Relaxed surfaces of CaNaSb (P4/nmm)

Miller indices refer to the conventional cell with roughly a = 4.6 Å, c = 8.3 Å. A slab's termination, or an adsorbate's site, needn't be the most stable one. Unless it was free, the lattice is the bulk crystal's, which may come from another functional.

A (110) slab (10 Ca, 10 Na and 10 Sb atoms), relaxed in r2SCAN:
30
Lattice="6.5079 0 0 0 8.2976 0 0 0 31.2899" pbc="T T F"
Na 4.881 0 7.469
Sb 6.439 2.193 9.081
Sb 3.323 6.105 9.081
Ca 3.243 3.023 9.355
Ca 0.011 5.275 9.355
Na 1.627 0 10.499
Na 4.881 0 10.75
Sb 3.226 2.192 12.421
Ca 6.489 2.913 12.4
Ca 3.273 5.385 12.4
Sb 0.028 6.106 12.421
Na 1.627 0 13.986
Na 4.881 0 14.022
Sb 6.496 2.177 15.645
Ca 3.243 2.956 15.645
Ca 0.011 5.342 15.645
Sb 3.266 6.12 15.645
Na 1.627 0 17.304
Na 4.881 0 17.268
Sb 3.226 2.192 18.869
Ca 6.489 2.913 18.89
Ca 3.273 5.385 18.89
Sb 0.028 6.106 18.869
Na 4.881 0 20.54
Na 1.627 0 20.79
Ca 3.243 3.023 21.935
Ca 0.011 5.275 21.935
Sb 6.439 2.193 22.209
Sb 3.323 6.105 22.209
Na 4.881 0 23.821

A (110) slab (10 Ca, 10 Na and 10 Sb atoms), relaxed in r2SCAN with the first 12 atoms held:
30
Lattice="6.5079 0 0 0 8.2976 0 0 0 29.6629" pbc="T T F"
Sb 3.254 2.188 12.391
Ca 0 2.95 12.391
Ca 3.254 5.347 12.391
Sb 0 6.11 12.391
Na 1.627 0 14.018
Na 4.881 0 14.018
Sb 0 2.188 15.645
Ca 3.254 2.95 15.645
Ca 0 5.347 15.645
Sb 3.254 6.11 15.645
Na 1.627 0 17.272
Na 4.881 0 17.272
Na 1.627 0 7.294
Na 4.881 0 7.294
Sb 0 2.148 8.965
Sb 3.254 6.149 8.965
Ca 3.254 3.017 9.339
Ca 0 5.28 9.339
Na 1.627 0 10.696
Na 4.881 0 10.696
Sb 3.254 2.164 18.795
Sb 0 6.133 18.795
Ca 0 2.943 18.932
Ca 3.254 5.354 18.932
Na 1.627 0 20.731
Na 4.881 0 20.731
Sb 0 2.287 22.038
Ca 3.254 2.949 21.983
Ca 0 5.349 21.983
Sb 3.254 6.011 22.038

A (111) slab (10 Ca, 10 Na and 10 Sb atoms), relaxed in r2SCAN:
30
Lattice="6.5079 0 0 3.254 8.9129 0 0 0 28.5694" pbc="T T F"
Sb 6.508 0.349 7.571
Ca 3.254 0.992 7.927
Na 4.765 6.639 8.025
Na 8.251 6.639 8.025
Ca 6.508 3.06 8.896
Sb 3.254 3.989 8.902
Sb 6.508 7.945 10.484
Ca 3.254 8.655 10.796
Na 4.872 5.37 11.22
Na 8.144 5.37 11.22
Ca 3.254 2.004 11.707
Sb 6.508 2.709 12.032
Sb 3.254 6.799 13.582
Ca 6.508 7.5 13.819
Na 1.637 4.161 14.285
Na 4.871 4.161 14.285
Ca 6.508 0.822 14.75
Sb 3.254 1.523 14.988
Sb 6.508 5.613 16.537
Ca 3.254 6.318 16.862
Na 1.636 2.952 17.35
Na 4.872 2.952 17.35
Ca 6.508 8.58 17.774
Sb 6.508 0.377 18.085
Sb 3.254 4.333 19.667
Ca 6.508 5.262 19.673
Na 1.743 1.683 20.544
Na 4.765 1.683 20.544
Ca 3.254 7.329 20.642
Sb 6.508 7.973 20.999

A (101) slab (8 Ca, 8 Na and 8 Sb atoms), relaxed in r2SCAN:
24
Lattice="4.6018 0 0 0 9.4883 0 0 0 30.2678" pbc="T T F"
Na 1.15 7.626 7.892
Ca 1.15 1.973 8.024
Sb 3.451 0.19 9.039
Sb 1.15 4.737 9.156
Na 3.451 6.594 9.96
Ca 3.451 3.051 10.768
Ca 1.15 9.21 11.539
Na 1.15 5.583 12.113
Sb 1.15 2.5 13.099
Sb 3.451 7.508 13.138
Na 3.451 4.466 14.129
Ca 3.451 0.752 14.728
Ca 1.15 7.066 15.54
Na 1.15 3.352 16.139
Sb 1.15 0.31 17.13
Sb 3.451 5.317 17.168
Na 3.451 2.234 18.155
Ca 3.451 8.095 18.729
Ca 1.15 4.766 19.499
Na 1.15 1.223 20.307
Sb 3.451 3.08 21.111
Sb 1.15 7.627 21.229
Ca 3.451 5.844 22.244
Na 3.451 0.191 22.376

A (211) slab (12 Ca, 12 Na and 12 Sb atoms), relaxed in r2SCAN:
36
Lattice="9.4883 0 0 4.4637 9.2714 0 0 0 26.9503" pbc="T T F"
Na 3.655 5.075 7.106
Sb 4.983 7.685 7.526
Na 11.712 8.722 7.816
Ca 7.528 6.561 8.535
Ca 1.92 0.782 8.955
Sb 2.396 3.866 9.53
Sb 9.26 8.882 9.527
Na 8.949 2.992 9.963
Ca 4.237 6.612 10.522
Ca 5.013 2.6 10.577
Na 10.148 6.065 10.741
Sb 7.033 5.063 11.262
Sb 0.252 0.492 11.667
Na 11.219 8.959 11.89
Ca 7.506 8.457 12.306
Ca 1.983 3.032 12.752
Na 7.796 2.503 13.095
Sb 11.974 6.228 13.353
Sb 4.771 1.699 13.598
Na 8.949 5.423 13.855
Ca 5.273 4.894 14.199
Ca 4.214 8.741 14.645
Na 9.989 8.239 15.06
Sb 7.004 7.435 15.283
Sb 9.711 2.864 15.688
Na 6.597 1.862 16.21
Ca 3.019 1.314 16.428
Ca 11.732 5.327 16.374
Na 7.796 4.935 16.988
Sb 4.86 4.061 17.421
Sb 11.949 8.316 17.423
Ca 5.337 7.145 17.995
Ca 9.217 1.366 18.415
Na 9.496 8.476 19.135
Sb 2.274 0.242 19.425
Na 3.602 2.852 19.844
